Relaxed crystal structures

V2FeSi (Ama2), relaxed in r2SCAN:
{"group": "Ama2", "cell": {"a": 4.54, "b": 6.512, "c": 6.523}, "sites": [["V", "4a", 0, 0, 0], ["V", "4b", 0.25, 0.1187, 0.3739], ["Fe", "4b", 0.25, 0.3714, 0.1185], ["Si", "4b", 0.25, 0.2447, 0.7457]]}

V5Si3B (P63/mcm), relaxed in r2SCAN:
{"group": "P6_3/mcm", "cell": {"a": 7.17, "c": 4.806}, "sites": [["V", "4d", "1/3", "2/3", 0], ["V", "6g", 0.2475, 0, 0.25], ["Si", "6g", 0.5978, 0, 0.25], ["B", "2b", 0, 0, 0]]}
